Relaxed structures from a DFT study of HfI4 adsorbed on amorphous SiO2 with 4.1 Si-CH3 per nm²

They can include metastable forms and reference structures, such as a clean host or a free molecule. Learned potentials proposed many of the starting structures, and made any amorphous part.

A slab (C6H24HfI4O54Si29), relaxed in r2SCAN+rVV10 with the first 34 atoms held:
118
Lattice="12.0481 0 0 -0.1842 12.0409 0 0 0 32" pbc="T T F"
H 6.495 8.504 5
H 1.397 2.37 5.221
H 5.891 4.253 5.189
H 11.44 11.547 5.236
O 0.269 11.591 5.618
O 0.771 2.226 5.933
O 8.161 3.645 6.092
H 10.633 4.226 6.212
Si 6.606 3.958 6.436
Si 6.571 8.685 6.449
Si 0.771 0.764 6.654
O 7.192 10.182 6.744
H 2.94 4.14 6.884
Si 9.444 3.98 7.027
O 5.941 2.668 7.147
O 7.549 7.546 7.092
O 5.076 8.57 7.086
O 2.237 0.405 7.21
O 6.488 5.182 7.481
O 9.145 0.083 7.704
O 11.695 0.874 7.784
O 9.067 5.368 7.81
O 3.884 10.753 7.875
O 9.703 2.679 7.951
Si 7.654 6.183 7.968
Si 7.948 10.878 8
Si 3.326 0.06 8.346
Si 10.2 1.178 8.301
Si 4.285 9.267 8.312
O 8.806 9.659 8.647
O 2.967 8.441 8.835
O 6.863 11.426 9.101
O 5.329 9.28 9.562
O 2.308 11.819 9.685
Si 2.975 4.307 8.335
O 2.969 5.903 8.467
O 4.471 1.163 8.661
Si 5.349 2.526 8.666
O 4.342 3.74 8.982
O 1.747 3.656 9.177
O 7.343 6.457 9.529
Si 2.852 7.028 9.588
O 6.505 2.652 9.81
O 10.323 1.082 9.905
Si 9.245 9.49 10.202
O 1.438 6.837 10.358
O 10.732 10.037 10.449
O 11.704 3.254 10.635
O 4.169 7.005 10.555
Si 1.274 3.364 10.705
O 9.06 7.981 10.715
Si 7.094 11.435 10.713
O 9.007 3.116 10.847
Si 5.008 8.363 10.896
Si 10.431 2.308 10.968
Si 7.544 2.415 11.037
Si 7.734 7.076 10.969
Si 2.025 0.357 11.111
O 7.848 0.838 11.068
O 8.233 10.374 11.088
O 2.001 1.982 11.201
O 0.344 11.896 11.366
O 6.443 7.948 11.511
O 1.665 4.621 11.69
Si 1.194 6.186 11.832
O 3.963 9.206 11.822
Si 11.476 10.634 11.755
O 5.892 11.122 11.767
O 8.107 5.977 12.066
O 0.426 9.43 12.194
O 2.85 11.673 12.168
O 10.713 1.725 12.435
O 7.01 2.734 12.541
O 11.753 6.234 12.473
O 1.978 7.262 12.805
Si 3.395 10.319 12.817
O 10.42 11.17 12.871
H 10.457 4.261 13.19
H 8.969 3.394 13.339
Si 1.172 8.583 13.347
Si 6.031 11.152 13.423
Si 10.25 0.613 13.529
Si 8.611 5.802 13.625
H 8.287 10.179 13.638
O 8.662 0.902 13.756
C 9.531 4.209 13.763
O 6.142 0.641 13.881
Si 7.287 1.786 13.88
H 6.993 9.014 13.922
O 2.294 9.674 13.883
O 4.546 10.59 13.944
Si 11.345 6.671 14.037
O 9.749 6.94 14.008
C 7.312 10.043 14.101
O 0.051 8.101 14.383
H 6.352 5.335 14.452
H 6.758 7.031 14.617
C 7.156 6.021 14.721
H 9.784 3.969 14.795
H -0.013 4.443 14.931
H 0.114 0.596 15.078
C 11.086 0.753 15.145
H 7.398 10.187 15.18
C -0.032 5.476 15.273
I 2.891 0.951 15.396
C 7.1 2.673 15.47
H 6.09 3.082 15.535
H 0.993 5.777 15.505
H 10.913 1.732 15.597
H 7.811 3.469 15.664
H 7.396 5.879 15.776
H 10.501 12.037 15.824
I 4.049 7.633 15.852
Hf 3.371 10.33 15.954
H 11.453 5.52 16.208
H 7.19 1.924 16.261
I 1.17 9.94 17.469
I 5.412 10.995 17.603

A slab (C6H24HfI4O54Si29), relaxed in r2SCAN+rVV10 with the first 34 atoms held:
118
Lattice="12.0481 0 0 -0.1842 12.0409 0 0 0 32" pbc="T T F"
H 6.495 8.504 5
H 1.397 2.37 5.221
H 5.891 4.253 5.189
H 11.44 11.547 5.236
O 0.269 11.591 5.618
O 0.771 2.226 5.933
O 8.161 3.645 6.092
H 10.633 4.226 6.212
Si 6.606 3.958 6.436
Si 6.571 8.685 6.449
Si 0.771 0.764 6.654
O 7.192 10.182 6.744
H 2.94 4.14 6.884
Si 9.444 3.98 7.027
O 5.941 2.668 7.147
O 7.549 7.546 7.092
O 5.076 8.57 7.086
O 2.237 0.405 7.21
O 6.488 5.182 7.481
O 9.145 0.083 7.704
O 11.695 0.874 7.784
O 9.067 5.368 7.81
O 3.884 10.753 7.875
O 9.703 2.679 7.951
Si 7.654 6.183 7.968
Si 7.948 10.878 8
Si 3.326 0.06 8.346
Si 10.2 1.178 8.301
Si 4.285 9.267 8.312
O 8.806 9.659 8.647
O 2.967 8.441 8.835
O 6.863 11.426 9.101
O 5.329 9.28 9.562
O 2.308 11.819 9.685
Si 2.996 4.307 8.335
O 2.987 5.9 8.486
O 4.469 1.165 8.659
Si 5.356 2.519 8.667
O 4.364 3.744 8.986
O 1.775 3.63 9.164
O 7.328 6.456 9.526
Si 2.848 7.033 9.599
O 6.51 2.626 9.82
O 10.332 1.082 9.9
Si 9.225 9.482 10.202
O 1.421 6.823 10.345
O 10.709 10.035 10.428
O 11.705 3.271 10.576
O 4.145 7.033 10.588
Si 1.274 3.342 10.679
O 9.042 7.972 10.717
Si 7.107 11.454 10.711
O 9.019 3.139 10.82
Si 10.44 2.329 10.931
Si 4.982 8.402 10.919
Si 7.572 2.407 11.028
Si 7.702 7.086 10.964
Si 2.025 0.322 11.128
O 7.923 0.84 11.061
O 8.21 10.358 11.092
O 1.973 1.958 11.207
O 0.337 11.859 11.345
O 6.424 7.961 11.514
O 1.649 4.597 11.675
Si 11.47 10.6 11.734
O 5.89 11.22 11.749
Si 1.168 6.161 11.812
O 3.972 9.257 11.852
O 8.058 5.984 12.068
O 0.363 9.36 12.168
O 2.791 11.671 12.249
O 10.745 1.76 12.4
O 11.718 6.21 12.446
O 7.066 2.719 12.545
O 1.954 7.199 12.809
Si 3.382 10.315 12.934
O 10.426 11.174 12.852
H 10.415 4.329 13.137
H 8.959 3.427 13.294
Si 1.168 8.555 13.321
Si 5.999 11.19 13.411
Si 10.336 0.632 13.491
Si 8.57 5.826 13.618
C 9.507 4.24 13.734
H 7.083 9.06 13.73
H 8.309 10.317 13.715
O 8.773 0.938 13.831
O 6.223 0.671 13.937
Si 7.376 1.795 13.893
O 2.269 9.587 13.867
O 4.563 10.672 13.948
Si 11.313 6.666 14.002
O 9.716 6.957 13.993
C 7.306 10.077 14.056
H 6.295 5.393 14.432
O 0.044 8.067 14.37
I 3.125 2.961 14.465
H 6.739 7.085 14.635
C 7.108 6.061 14.723
H 0.374 0.661 14.763
H 9.792 3.978 14.75
H -0.051 4.427 14.884
C 11.365 0.805 15
H 7.284 10.098 15.148
C 11.942 5.45 15.251
H 11.255 1.796 15.443
C 7.21 2.729 15.466
H 6.265 3.274 15.471
H 0.901 5.758 15.541
H 8.004 3.432 15.696
H 11.089 0.064 15.753
H 7.345 5.881 15.773
H 11.329 5.458 16.155
H 7.164 1.989 16.27
Hf 3.314 2.55 17.085
I 4.425 0.168 17.482
I 0.888 2.602 18.192
I 4.768 4.495 18.189

A slab (C6H24HfI4O54Si29), relaxed in r2SCAN+rVV10 with the first 34 atoms held:
118
Lattice="12.0481 0 0 -0.1842 12.0409 0 0 0 32" pbc="T T F"
H 6.495 8.504 5
H 1.397 2.37 5.221
H 5.891 4.253 5.189
H 11.44 11.547 5.236
O 0.269 11.591 5.618
O 0.771 2.226 5.933
O 8.161 3.645 6.092
H 10.633 4.226 6.212
Si 6.606 3.958 6.436
Si 6.571 8.685 6.449
Si 0.771 0.764 6.654
O 7.192 10.182 6.744
H 2.94 4.14 6.884
Si 9.444 3.98 7.027
O 5.941 2.668 7.147
O 7.549 7.546 7.092
O 5.076 8.57 7.086
O 2.237 0.405 7.21
O 6.488 5.182 7.481
O 9.145 0.083 7.704
O 11.695 0.874 7.784
O 9.067 5.368 7.81
O 3.884 10.753 7.875
O 9.703 2.679 7.951
Si 7.654 6.183 7.968
Si 7.948 10.878 8
Si 3.326 0.06 8.346
Si 10.2 1.178 8.301
Si 4.285 9.267 8.312
O 8.806 9.659 8.647
O 2.967 8.441 8.835
O 6.863 11.426 9.101
O 5.329 9.28 9.562
O 2.308 11.819 9.685
Si 2.923 4.284 8.349
O 2.967 5.879 8.503
Si 5.333 2.526 8.649
O 4.481 1.149 8.661
O 4.283 3.696 8.998
O 1.67 3.627 9.179
O 7.344 6.463 9.526
Si 2.858 7.031 9.602
O 6.532 2.692 9.728
O 10.259 1.067 9.906
Si 9.251 9.514 10.205
O 1.447 6.805 10.366
O 10.783 9.933 10.432
O 4.158 7.047 10.587
Si 1.233 3.293 10.717
O 9.012 8.026 10.749
Si 7.132 11.521 10.703
O 11.672 3.11 10.81
O 8.982 3.151 10.922
Si 5.003 8.409 10.926
Si 10.33 2.219 11.049
Si 7.482 2.518 11.032
Si 7.713 7.084 10.969
Si 2.027 0.297 11.123
O 7.78 0.946 11.138
O 8.334 10.52 11.07
O 1.995 1.927 11.198
O 0.33 11.839 11.291
O 6.439 7.96 11.517
O 1.666 4.549 11.682
Si 11.625 10.468 11.695
O 5.912 11.194 11.71
Si 1.21 6.117 11.82
O 4.041 9.26 11.907
O 0.644 9.3 12.026
O 8.084 5.969 12.051
O 2.778 11.646 12.251
O 6.723 3.018 12.382
O 11.752 6.176 12.416
O 10.374 1.511 12.493
H 3.867 2.192 12.466
O 2.036 7.108 12.836
Si 3.449 10.338 12.964
O 10.721 10.946 12.961
H 10.173 4.139 13.34
Si 1.297 8.509 13.292
H 7.285 9.21 13.387
Si 6.088 11.281 13.362
C 4.171 2.505 13.463
Si 10.869 0.427 13.596
H 1.095 1.406 13.577
H 3.897 3.556 13.578
Si 8.516 5.875 13.639
Si 5.98 2.303 13.661
H 8.633 3.373 13.66
O 6.528 0.785 13.765
H 8.395 10.509 13.767
C 9.261 4.208 13.94
O 9.753 6.932 13.946
O 2.377 9.544 13.901
C 7.389 10.139 13.947
O 4.623 10.856 13.93
Si 11.344 6.665 13.957
H 3.626 1.918 14.204
C 0.441 0.946 14.318
O 0.08 8.084 14.263
H 6.162 5.915 14.391
H 6.917 7.508 14.45
C 7.079 6.447 14.646
H 0.971 0.103 14.769
O 9.755 0.4 14.805
H 11.814 4.425 14.949
H 9.53 4.087 14.99
H 7.271 9.922 15.009
H 0.274 1.688 15.104
C -0.075 5.468 15.215
H 0.999 5.628 15.341
H 7.254 6.327 15.715
I 6.521 3.167 15.905
H 11.503 5.643 16.185
Hf 9.581 0.195 16.684
I 11.134 10.279 17.237
I 6.989 11.474 17.618
I 10.458 2.453 17.855
